Relaxed surfaces of CsAlZn2Te4 (C2221)

Miller indices refer to the conventional cell with roughly a = 6.0 Å, b = 27.6 Å, c = 6.0 Å. A slab's termination, or an adsorbate's site, needn't be the most stable one. Unless it was free, the lattice is the bulk crystal's, which may come from another functional.

A (010) slab (2 Al, 2 Cs, 8 Te and 4 Zn atoms), relaxed in r2SCAN+rVV10:
16
Lattice="6.0236 0 0 0 5.9995 0 0 0 30.1744" pbc="T T F"
Cs 4.457 3.045 8.416
Te 4.52 0.032 10.441
Te 1.458 2.978 10.428
Al 0.03 1.46 11.927
Zn 2.965 4.522 11.893
Te 4.515 2.987 13.515
Te 1.503 5.986 13.576
Zn 3.049 1.485 15.087
Zn 5.986 4.485 15.088
Te 1.509 2.987 16.599
Te 4.52 5.987 16.66
Al 2.982 4.46 18.247
Zn 0.047 1.523 18.281
Te 4.515 3.031 19.733
Te 1.554 5.978 19.746
Cs 4.579 0.046 21.758

A (150) slab (6 Al, 6 Cs, 24 Te and 12 Zn atoms), relaxed in r2SCAN+rVV10:
48
Lattice="5.9995 0 0 0 20.4221 0 0 0 27.1515" pbc="T T F"
Te 0.253 4.586 7.941
Te 0.088 8.83 8.124
Cs 5.983 0.82 8.227
Te 0.028 13.06 8.288
Te 5.702 17.372 8.494
Zn 4.975 6.605 8.78
Zn 4.852 10.896 8.991
Al 4.737 15.178 9.089
Te 3.044 2.241 10.05
Al 1.547 4.317 10.128
Zn 1.378 8.663 10.386
Cs 2.822 18.813 10.406
Te 2.98 6.545 10.468
Te 2.904 10.794 10.663
Zn 1.311 12.968 10.651
Te 2.833 15.094 10.767
Te 5.96 0.019 12.15
Zn 4.444 2.116 12.244
Te 0.012 4.311 12.36
Zn 4.49 6.444 12.633
Cs 5.862 16.7 12.586
Te 5.979 8.59 12.655
Al 4.406 10.743 12.881
Te 5.887 12.844 12.854
Te 2.887 18.249 14.297
Al 1.406 20.349 14.271
Te 2.979 2.081 14.497
Zn 1.49 4.226 14.519
Cs 2.863 14.392 14.565
Te 3.011 6.36 14.792
Zn 1.444 8.554 14.908
Te 2.961 10.652 15.002
Te 5.833 15.998 16.385
Zn 4.311 18.124 16.501
Te 5.904 20.299 16.488
Te 5.98 4.125 16.683
Cs 5.821 12.279 16.745
Zn 4.378 2.007 16.765
Al 4.547 6.354 17.023
Te 0.045 8.43 17.101
Al 1.738 15.915 18.062
Zn 1.852 20.196 18.16
Zn 1.975 4.065 18.372
Te 2.703 13.72 18.657
Cs 2.984 9.85 18.925
Te 3.028 18.032 18.864
Te 3.088 1.84 19.027
Te 3.252 6.084 19.211

A (130) slab (6 Al, 6 Cs, 24 Te and 12 Zn atoms), relaxed in r2SCAN+rVV10:
48
Lattice="5.9995 0 0 0 16.4901 0 0 0 31.4622" pbc="T T F"
Te 5.733 15.257 7.685
Cs 2.786 0.777 8.631
Te 0.061 11.093 8.652
Al 4.755 13.343 8.858
Te 0.1 6.984 9.558
Zn 4.864 9.208 9.874
Te 0.142 2.835 10.537
Te 2.864 13.762 10.5
Zn 4.955 5.064 10.785
Zn 1.341 11.682 10.935
Te 2.915 9.546 11.508
Zn 1.378 7.433 11.796
Cs 5.941 15.732 11.769
Te 2.949 5.38 12.413
Al 1.516 3.139 12.698
Te 3.016 1.124 13.106
Te 5.926 12.063 13.119
Al 4.428 10.047 13.655
Te 5.979 7.891 14.011
Cs 2.953 14.013 14.396
Zn 4.484 5.812 14.524
Te 5.982 3.669 14.836
Zn 4.455 1.483 15.255
Te 2.994 10.449 15.746
Te 5.994 15.93 15.716
Zn 1.455 8.406 16.207
Te 2.983 6.22 16.626
Zn 1.484 4.077 16.938
Cs 5.953 12.366 17.066
Te 2.979 1.998 17.452
Al 1.428 16.332 17.808
Te 2.926 14.316 18.343
Te 0.016 8.765 18.357
Al 4.516 6.75 18.764
Te 5.949 4.509 19.049
Zn 4.377 2.456 19.667
Cs 2.941 10.647 19.694
Te 5.915 0.343 19.955
Zn 4.341 14.698 20.528
Zn 1.955 4.825 20.677
Te 3.142 7.055 20.925
Te 5.864 12.617 20.962
Zn 1.864 0.681 21.588
Te 3.1 2.905 21.904
Al 1.755 13.036 22.605
Cs 5.786 9.112 22.831
Te 3.06 15.286 22.81
Te 2.733 11.123 23.777

A (041) slab (12 Al, 12 Cs, 48 Te and 24 Zn atoms), relaxed in r2SCAN+rVV10 with the first 34 atoms held:
96
Lattice="12.0473 0 0 -3.0118 18.2828 0 0 0 29.9598" pbc="T T F"
Cs 1.534 3.937 12.717
Cs 7.558 3.937 12.717
Te 1.471 7.673 13.476
Te 7.495 7.673 13.476
Al 0 9.754 13.621
Al 6.024 9.754 13.621
Te 1.5 11.927 13.708
Te 7.523 11.927 13.708
Zn 0 14.062 13.849
Zn 6.024 14.062 13.849
Te 1.512 16.189 13.977
Te 7.536 16.189 13.977
Zn 3.012 0.113 14.055
Zn 9.035 0.113 14.055
Te 4.552 2.203 14.258
Te 10.576 2.203 14.258
Cs 4.489 5.906 14.98
Cs 10.513 5.906 14.98
Te -1.471 9.609 15.702
Te 4.552 9.609 15.702
Zn 3.012 11.699 15.904
Zn 9.035 11.699 15.904
Te -1.5 13.906 15.983
Te 4.524 13.906 15.983
Zn 3.012 16.033 16.111
Zn 9.035 16.033 16.111
Al 0 2.058 16.339
Al 6.024 2.058 16.339
Te -1.512 18.168 16.252
Te 4.512 18.168 16.252
Te 1.471 4.139 16.484
Te 7.495 4.139 16.484
Cs 1.534 7.875 17.243
Cs 7.558 7.875 17.243
Cs 4.71 18.146 8.023
Te 1.223 3.776 8.478
Te 7.341 3.64 8.627
Te 1.623 8.019 8.901
Te 7.646 7.955 8.892
Te 1.644 12.23 9.181
Te 7.656 12.184 9.18
Al 0.292 5.834 9.407
Al 6.351 5.757 9.428
Te 7.811 16.432 9.528
Te 1.685 16.507 9.596
Zn 6.425 10.017 9.784
Zn 0.404 10.072 9.787
Cs 4.198 2.028 9.985
Zn 0.485 14.321 10.081
Zn 6.545 14.302 10.099
Cs 10.567 2 10.263
Te 4.447 5.657 11.1
Te 10.48 5.688 11.138
Zn 2.889 7.764 11.254
Zn 8.919 7.771 11.264
Te 4.474 9.947 11.449
Te -1.549 9.959 11.446
Zn 2.925 12.083 11.462
Zn 8.937 12.078 11.463
Te -1.536 14.208 11.726
Te 4.494 14.215 11.721
Al 3.044 16.475 11.784
Al 9.08 16.473 11.778
Te 1.564 0.216 11.906
Te 7.571 0.235 11.885
Te 1.542 11.577 18.074
Te 7.593 11.596 18.055
Al 0.029 13.622 18.177
Al 6.07 13.618 18.181
Te 1.477 15.88 18.237
Te 7.503 15.887 18.235
Te 4.47 1.852 18.511
Te 10.501 1.867 18.513
Zn -0.099 18.011 18.498
Zn 5.937 18.017 18.497
Zn 2.894 4.039 18.695
Zn 8.914 4.05 18.706
Te 4.456 6.121 18.822
Te 10.471 6.156 18.861
Cs 4.541 9.804 19.692
Zn -2.524 15.802 19.887
Zn 3.527 15.762 19.853
Cs 10.23 9.792 19.975
Zn 6.425 1.745 20.167
Zn 0.402 1.787 20.182
Te -1.326 13.612 20.369
Te 4.795 13.636 20.427
Al 6.317 5.979 20.549
Al 0.328 6.05 20.532
Te -1.375 17.902 20.786
Te 4.649 17.87 20.772
Te 7.645 3.794 21.059
Te 1.624 3.852 21.068
Te 1.321 8.165 21.335
Te 7.254 8.038 21.472
Cs 1.687 11.938 21.936

A (041) slab (12 Al, 12 Cs, 48 Te and 24 Zn atoms), relaxed in r2SCAN+rVV10 with the first 34 atoms held:
96
Lattice="6.0236 0 0 0 36.5656 0 0 0 29.9598" pbc="T T F"
Cs 1.534 3.937 12.717
Cs 4.546 22.22 12.717
Te 1.471 7.673 13.476
Te 4.483 25.956 13.476
Al 0 9.754 13.621
Al 3.012 28.037 13.621
Te 1.5 11.927 13.708
Te 4.512 30.21 13.708
Zn 0 14.062 13.849
Zn 3.012 32.345 13.849
Te 1.512 16.189 13.977
Te 4.524 34.472 13.977
Zn 3.012 0.113 14.055
Zn 0 18.396 14.055
Te 4.552 2.203 14.258
Te 1.541 20.486 14.258
Cs 4.489 5.906 14.98
Cs 1.478 24.189 14.98
Te 4.552 9.609 15.702
Te 1.541 27.892 15.702
Zn 3.012 11.699 15.904
Zn 0 29.982 15.904
Te 4.524 13.906 15.983
Te 1.512 32.189 15.983
Zn 3.012 16.033 16.111
Zn 0 34.316 16.111
Al 0 2.058 16.339
Te 4.512 18.168 16.252
Al 3.012 20.341 16.339
Te 1.5 36.45 16.252
Te 1.471 4.139 16.484
Te 4.483 22.422 16.484
Cs 1.534 7.875 17.243
Cs 4.546 26.158 17.243
Cs 1.665 36.553 8.025
Te 4.301 22.09 8.511
Te 1.277 3.629 8.608
Te 1.634 7.959 8.895
Te 4.623 26.313 8.888
Te 1.638 12.197 9.17
Te 4.65 30.512 9.184
Al 0.339 5.791 9.437
Al 3.289 24.104 9.402
Te 1.804 16.416 9.526
Te 4.712 34.787 9.572
Zn 0.406 10.056 9.774
Cs 1.331 20.149 9.801
Zn 3.405 28.332 9.794
Zn 0.502 14.335 10.085
Zn 3.504 32.58 10.094
Cs 4.415 2.11 10.391
Te 4.462 5.688 11.111
Te 1.428 23.953 11.125
Zn 5.88 26.006 11.231
Zn 2.904 7.822 11.282
Te 4.479 9.968 11.437
Zn 2.905 12.119 11.46
Te 1.457 28.229 11.457
Zn 5.937 30.335 11.461
Te 4.502 14.212 11.728
Te 1.468 32.497 11.722
Al 3.057 16.49 11.757
Al 0.035 34.75 11.8
Te 1.542 0.218 11.888
Te 4.585 18.525 11.895
Te 1.573 11.57 18.065
Te 4.554 29.877 18.072
Al 0.045 13.605 18.203
Te 1.49 15.883 18.231
Al 3.047 31.911 18.16
Te 4.48 34.163 18.237
Te 4.469 1.866 18.503
Zn 5.917 17.976 18.5
Te 1.467 20.127 18.523
Zn 2.925 36.326 18.499
Zn 2.868 4.09 18.729
Zn 5.915 22.273 18.678
Te 4.44 6.142 18.835
Te 1.45 24.407 18.849
Cs 1.403 27.985 19.569
Zn 3.514 15.76 19.875
Zn 0.492 34.081 19.866
Zn 0.394 1.763 20.165
Cs 4.343 9.946 20.159
Zn 3.418 20.039 20.186
Te 4.816 13.679 20.433
Te 1.7 31.874 20.387
Al 3.351 24.304 20.522
Al 0.278 5.991 20.558
Te 4.65 17.898 20.79
Te 1.638 36.149 20.776
Te 1.611 3.782 21.072
Te 4.646 22.136 21.064
Te 1.289 8.005 21.449
Te 4.289 26.467 21.352
Cs 4.677 30.108 21.934

A (130) slab (6 Al, 6 Cs, 24 Te and 12 Zn atoms), relaxed in r2SCAN+rVV10:
48
Lattice="5.9995 0 0 0 16.4901 0 0 0 31.4152" pbc="T T F"
Te 0.135 13.001 7.867
Cs 5.975 9.534 8.702
Te 2.955 2.889 8.8
Te 3.313 15.09 9.462
Zn 1.957 0.683 9.802
Al 1.602 13.075 9.837
Te 5.666 5.598 10.408
Te 3.011 10.972 10.525
Zn 1.59 3.987 10.704
Al 4.476 3.322 10.881
Te 5.976 1.2 11.433
Zn 4.434 15.44 11.745
Cs 2.88 7.623 11.936
Te 0.13 13.526 12.197
Zn 4.505 11.449 12.575
Te 2.912 3.772 12.986
Te 5.94 9.353 13.265
Zn 1.426 1.615 13.655
Te 3.023 16.024 13.938
Cs 5.853 5.803 14.38
Zn 1.422 13.957 14.408
Te 3.024 11.917 14.847
Al 1.45 9.83 15.283
Te 5.83 2.224 15.608
Te 2.83 7.677 15.807
Al 4.45 0.071 16.132
Te 0.025 14.474 16.569
Cs 2.853 4.099 17.035
Zn 4.421 12.434 17.007
Te 0.024 10.367 17.477
Zn 4.425 8.286 17.76
Te 2.94 0.549 18.15
Te 5.912 6.129 18.43
Zn 1.506 14.942 18.84
Te 3.13 12.866 19.218
Cs 5.88 2.278 19.479
Zn 1.434 10.951 19.67
Te 2.976 8.702 19.982
Al 1.477 6.579 20.534
Zn 4.589 5.914 20.711
Te 0.012 15.42 20.89
Te 2.666 4.304 21.008
Zn 4.957 9.219 21.613
Al 4.602 13.317 21.578
Te 0.313 11.302 21.953
Te 5.955 7.013 22.615
Cs 2.975 0.368 22.714
Te 3.135 13.391 23.548

A (010) slab (4 Al, 4 Cs, 16 Te and 8 Zn atoms), relaxed in r2SCAN+rVV10 with the first 18 atoms held:
32
Lattice="6.0236 0 0 0 5.9995 0 0 0 43.9688" pbc="T T F"
Zn 3.012 1.5 15.089
Zn 0 4.5 15.086
Te 1.512 3.007 16.607
Te 4.512 5.992 16.607
Zn 0 1.5 18.22
Al 3.012 4.5 18.189
Te 4.483 3.025 19.664
Te 1.541 5.975 19.664
Cs 4.546 0 21.984
Cs 1.478 3 21.984
Te 1.541 0.025 24.305
Te 4.483 2.975 24.305
Zn 0 4.5 25.749
Al 3.012 1.5 25.78
Te 4.512 0.008 27.362
Te 1.512 2.992 27.362
Zn 0 1.5 28.883
Zn 3.012 4.5 28.88
Cs 4.45 3.066 8.413
Te 4.515 0.051 10.434
Te 1.453 3 10.428
Al 0.018 1.482 11.923
Zn 2.982 4.525 11.891
Te 4.518 2.999 13.528
Te 1.505 0.002 13.555
Te 4.518 3.001 30.414
Te 1.506 5.999 30.441
Al 6.005 4.482 32.046
Zn 3.042 1.526 32.078
Te 4.571 0.001 33.541
Te 1.508 3.051 33.534
Cs 1.574 0.066 35.556
